Relaxed structures from a DFT study of F on O's site next to Ge on Zr's site in ZrO2 (P21/c); on the O site with 3 Zr at 2.05 to 2.16 Å

They can include metastable forms, forms that only their symmetry keeps from distorting, and reference structures, such as a clean host or a free molecule. Many lattices were held, and may come from another functional. Learned potentials proposed many of the starting structures, and made any amorphous part.

A supercell with the defect (1 F, 1 Ge, 95 O and 47 Zr atoms, charge -1), relaxed in r2SCAN:
144
Lattice="-4.2917 -10.4497 -5.2508 4.2917 -10.4497 5.2508 -11.1685 5.2249 5.2802" pbc="T T T"
Zr -3.405 -10.244 -3.75
O -4.983 -9.129 -2.7
O -4.487 -6.586 -2.511
O -4.509 -11.795 -2.44
O -2.617 -14.771 -1.826
O -7.783 -9.565 -1.821
O -2.618 -9.55 -1.842
O -2.648 -4.329 -1.816
Zr -6.061 -10.667 -1.497
Zr -6.081 -5.483 -1.528
Zr -3.816 -13.285 -1.077
Zr -8.983 -8.065 -1.088
Zr -3.822 -8.07 -1.099
O -2.099 -17.379 -0.783
O -7.261 -12.167 -0.786
O -2.116 -12.153 -0.778
O -7.259 -6.969 -0.787
O -12.409 -6.934 -0.778
O -2.112 -6.946 -0.79
O -5.391 -14.408 -0.106
O -0.247 -14.376 -0.118
O -10.541 -9.181 -0.101
O -5.398 -9.187 -0.09
O -0.242 -9.171 -0.129
O -10.523 -3.956 -0.103
O -5.427 -3.976 -0.112
O -0.268 -3.965 -0.109
O -0.139 -19.493 0.012
O -10.066 -6.502 0.138
O -4.918 -6.503 0.115
O -4.926 -11.725 0.156
O -3.051 -13.959 0.818
O -8.203 -8.74 0.818
O -3.056 -8.742 0.806
O -13.256 -3.583 0.802
O -8.207 -3.494 0.828
O -3.064 -3.52 0.789
Zr -1.304 -18.089 1.102
Zr -6.501 -12.851 1.124
Zr -1.333 -12.84 1.101
Zr -11.654 -7.622 1.12
Zr -6.486 -7.626 1.118
Zr -1.339 -7.62 1.106
Zr -11.638 -2.395 1.129
Zr -6.502 -2.379 1.132
Zr -1.29 -2.414 1.161
Zr -4.252 -15.462 1.541
Zr 0.914 -15.444 1.516
Zr -4.253 -10.239 1.545
Zr 0.9 -10.217 1.493
Zr -9.402 -5.01 1.538
Zr -4.243 -5.011 1.528
Zr 0.923 -5.005 1.513
Zr -4.234 0.214 1.528
Zr -9.405 -10.234 1.552
O -2.547 -16.574 1.841
O -2.533 -11.35 1.842
O -7.679 -6.115 1.826
O -2.533 -6.125 1.838
O -7.696 -0.877 1.838
O -2.525 -0.91 1.813
O -7.688 -11.348 1.857
O -12.833 -6.138 1.871
O -0.697 -14.352 2.515
O -5.813 -14.325 2.526
O -10.97 -9.103 2.534
O -5.823 -9.109 2.532
O -0.707 -9.117 2.5
O -10.961 -3.884 2.534
O -5.813 -3.881 2.512
O -0.663 -3.883 2.523
O -5.821 1.343 2.516
O -5.339 -6.574 2.732
O -5.339 -17.021 2.768
O -10.496 -11.775 2.773
O -5.349 -11.788 2.774
O -0.183 -11.813 2.751
O -10.488 -6.562 2.768
O -0.197 -6.565 2.751
O -10.504 -1.337 2.774
O -5.359 -1.336 2.757
O 1.64 -9.479 3.337
O -8.623 -14.774 3.423
O -8.63 -9.55 3.449
O -3.486 -9.568 3.445
O -8.626 -4.325 3.435
O -3.479 -4.332 3.43
O -8.651 0.921 3.437
O -3.49 -14.791 3.451
Zr -6.923 -15.89 3.746
Zr -1.76 -10.664 3.734
Zr -1.769 -5.45 3.744
Zr -12.076 -5.445 3.743
Zr -6.91 -5.442 3.731
Zr -6.94 -0.196 3.741
Zr -12.063 -10.665 3.765
Zr -6.919 -10.669 3.762
Zr -12.079 -0.218 3.763
Zr 0.366 -13.353 4.151
Zr -9.826 -13.298 4.191
Zr -4.676 -13.277 4.168
Zr -4.683 -8.053 4.159
Zr -9.823 -8.048 4.175
Zr 0.474 -8.042 4.156
Zr -9.829 -2.831 4.162
Zr -4.682 -2.832 4.163
Zr -9.887 2.456 4.164
O -2.953 -6.958 4.449
F 2.122 -12.283 4.466
O -8.116 -12.154 4.492
O -2.949 -12.175 4.466
O -8.107 -6.943 4.458
O -8.12 -1.701 4.461
O -1.09 -9.188 5.141
O -6.254 -3.95 5.137
O -6.251 -9.171 5.162
O -5.763 -6.478 5.315
O -10.92 -11.666 5.391
O -5.769 -11.713 5.396
O -0.612 -11.738 5.376
O -10.94 -6.49 5.387
O -0.628 -6.494 5.384
O -10.93 -1.274 5.399
O -5.777 -1.265 5.386
O -10.852 3.804 5.568
O 1.252 -8.743 6.045
O -9.057 -3.507 6.041
O -3.908 -3.507 6.048
O -9.067 -8.724 6.08
O -3.914 -8.721 6.062
O -9.032 1.668 6.057
Zr -7.324 -7.591 6.383
Zr -2.199 -7.618 6.37
Zr -7.342 -2.379 6.365
Zr -5.129 -10.205 6.81
Zr -5.118 -5.029 6.792
O -8.565 -11.361 7.116
O -8.543 -6.097 7.058
O -3.339 -6.078 7.061
O -8.553 -0.91 7.118
O -6.661 -3.836 7.75
O -6.741 -9.133 7.795
O -6.02 -6.675 7.859
Ge -7.868 -5.217 8.801
